Relaxed point defects in Zn3SeS2 (Cc)

Each is one defect in a periodic cell, named by the atoms that it adds and removes. Nearby atoms may have rearranged, and its site needn't be the most stable one. Unless it was free, the lattice is the bulk crystal's, which may come from another functional.

One interstitial Hg atom (HgS16Se8Zn24, charge +2), loosely relaxed in r2SCAN:
49
Lattice="-5.591 5.815 6.3269 -5.591 -5.815 6.3269 7.8334 5.815 6.3268" pbc="T T T"
Zn -1.156 -0.951 3.203
Zn -1.065 2.835 3.21
S -2.19 0.966 4.03
S 1.126 2.956 4.019
Zn 1.092 3.003 6.345
Zn -5.637 -4.847 6.381
Zn -2.227 -2.838 6.361
Zn -2.261 0.972 6.364
Zn -2.22 4.783 6.44
Zn 4.567 4.832 6.422
Zn -5.469 -1.125 6.548
Zn -5.456 3.064 6.506
S -0.011 4.875 7.117
S -3.284 -0.954 7.19
Se 0.039 0.984 7.165
S -3.286 2.882 7.205
S 6.738 4.869 7.194
S 3.25 3.139 7.274
Zn -0.117 4.747 9.395
Zn -3.409 -0.958 9.521
Zn -3.308 2.829 9.54
Zn 0.038 1.045 9.578
Zn 3.429 2.758 9.556
Zn -3.454 6.868 9.566
Zn 3.505 6.862 9.554
Zn -6.684 1.044 9.838
S -1.088 6.776 10.205
Se -7.844 -1.006 10.334
Se -1.11 -0.958 10.335
S -4.448 0.962 10.344
S -1.111 2.912 10.342
S -7.84 2.962 10.345
Se -4.445 4.821 10.33
S 2.237 0.96 10.358
Se 2.227 4.85 10.374
S 2.203 8.695 10.403
Zn 0.995 6.816 11.211
Zn -4.522 0.968 12.674
Zn -1.016 2.896 12.663
Zn -4.503 4.756 12.741
Hg -1.507 6.758 12.952
S -5.62 2.866 13.43
Se -8.939 0.984 13.491
Se -2.232 0.974 13.494
S 1.136 2.869 13.525
S -2.339 4.566 13.593
Se 1.238 6.793 13.614
Zn -5.635 2.956 15.702
Zn -2.294 4.884 15.889

One interstitial Hg atom (HgS16Se8Zn24), loosely relaxed in r2SCAN:
49
Lattice="-5.591 5.815 6.3269 -5.591 -5.815 6.3269 7.8334 5.815 6.3268" pbc="T T T"
Zn -1.221 -0.925 3.224
Zn -0.983 2.844 3.214
S -2.209 1.032 4.043
S 1.193 2.942 4.033
Hg -4.248 4.305 5.95
Zn -5.594 -4.923 6.331
Zn -2.199 -2.765 6.305
Zn -5.455 -1.044 6.424
Zn -2.118 0.93 6.378
Zn 1.241 2.927 6.364
Zn 4.318 4.838 6.403
Zn -1.753 4.867 6.527
S -3.28 -0.917 7.18
Se 0.193 0.903 7.161
S 3.421 2.848 7.152
S 0.36 4.909 7.242
S 6.445 4.952 7.237
S -2.638 2.844 7.454
Zn -3.384 -0.944 9.516
Zn 3.424 2.839 9.481
Zn -6.569 1.146 9.585
Zn 0.073 1.067 9.58
Zn -3.155 2.864 9.649
Zn 0.043 4.842 9.574
Zn -3.299 6.847 9.63
Zn 3.417 6.867 9.589
S 2.02 8.655 10.053
Se -1.091 -0.971 10.297
Se -7.634 -0.92 10.298
S -4.381 1.006 10.323
S 2.279 1.003 10.297
S -7.819 2.949 10.312
Se -4.456 4.826 10.285
Se 2.347 4.838 10.344
S -1.095 6.732 10.345
S -0.962 2.952 10.46
Zn 1.495 8.824 12.349
Zn -4.441 1.072 12.644
Zn -4.294 4.733 12.721
Zn -1.146 6.73 12.691
Zn -0.883 2.997 12.765
S -5.601 2.923 13.374
Se -8.79 1.045 13.531
Se -2.188 1.092 13.49
S 1.294 2.869 13.533
S -2.121 4.813 13.534
Se 1.175 6.781 13.479
Zn -5.743 2.787 15.665
Zn -2.287 4.833 15.892

One interstitial Hg atom (HgS16Se8Zn24, charge +1, atomic moments summing to 0.7 μB), relaxed in r2SCAN:
49
Lattice="-5.591 5.815 6.3269 -5.591 -5.815 6.3269 7.8334 5.815 6.3268" pbc="T T T"
Zn -1.183 -0.941 3.213
Zn -0.985 2.825 3.225
S -2.191 1.003 4.025
S 1.192 2.95 4.026
Hg -4.273 4.295 5.99
Zn -5.605 -4.819 6.345
Zn -2.166 -2.77 6.306
Zn -2.121 0.906 6.346
Zn -5.437 -1.05 6.417
Zn 1.258 2.933 6.357
Zn 4.35 4.843 6.394
Zn -1.74 4.897 6.504
S -3.266 -0.93 7.179
Se 0.165 0.935 7.173
S 3.44 2.862 7.159
S 0.355 4.904 7.232
S 6.536 4.941 7.195
S -2.745 2.86 7.379
Zn -3.379 -0.943 9.515
Zn 3.436 2.837 9.489
Zn -6.589 1.135 9.613
Zn 0.085 1.068 9.593
Zn -3.191 2.857 9.633
Zn 0.038 4.851 9.563
Zn 3.439 6.838 9.607
Zn -3.288 6.857 9.635
S 2.11 8.692 10.149
Se -1.079 -0.96 10.299
Se -7.682 -0.946 10.316
S -4.396 0.994 10.326
S 2.298 0.983 10.322
S -7.807 2.956 10.314
Se -4.442 4.831 10.288
Se 2.338 4.827 10.344
S -1.078 6.75 10.336
S -0.99 2.956 10.408
Zn 1.415 8.747 12.393
Zn -4.422 1.068 12.651
Zn -0.913 2.996 12.718
Zn -4.339 4.75 12.724
Zn -1.177 6.728 12.677
S -5.578 2.916 13.417
Se -8.807 1.028 13.52
Se -2.168 1.085 13.51
S 1.256 2.905 13.541
S -2.151 4.808 13.499
Se 1.137 6.724 13.512
Zn -5.69 2.817 15.712
Zn -2.265 4.864 15.817
